Relaxed crystal structures

TlSnS3 (P-1), relaxed in r2SCAN+rVV10:
{"group": "P-1", "cell": {"a": 6.608, "b": 6.258, "c": 7.993, "alpha": 115.37, "beta": 95.74, "gamma": 113.25}, "sites": [["Tl", "2i", 0.101, 0.1679, 0.3563], ["Sn", "2i", 0.3065, 0.613, 0.0809], ["S", "2i", 0.0304, 0.4775, 0.7807], ["S", "2i", 0.3513, 0.231, 0.0454], ["S", "2i", 0.4304, -0.0421, 0.6006]]}

LiSnCl3 (R3c), relaxed in r2SCAN+rVV10:
{"group": "R3c", "cell": {"a": 6.91, "c": 17.615}, "sites": [["Li", "6a", 0, 0, 0], ["Sn", "6a", 0, 0, 0.1951], ["Cl", "18b", 0.0125, 0.4348, 0.2636]]}

LiSnCl3 (R-3), relaxed in r2SCAN+rVV10:
{"group": "R-3", "cell": {"a": 7.004, "c": 17.467}, "sites": [["Li", "6c", 0, 0, 0.151], ["Sn", "6c", 0, 0, 0.3549], ["Cl", "18f", -0.0487, 0.2592, 0.2511]]}
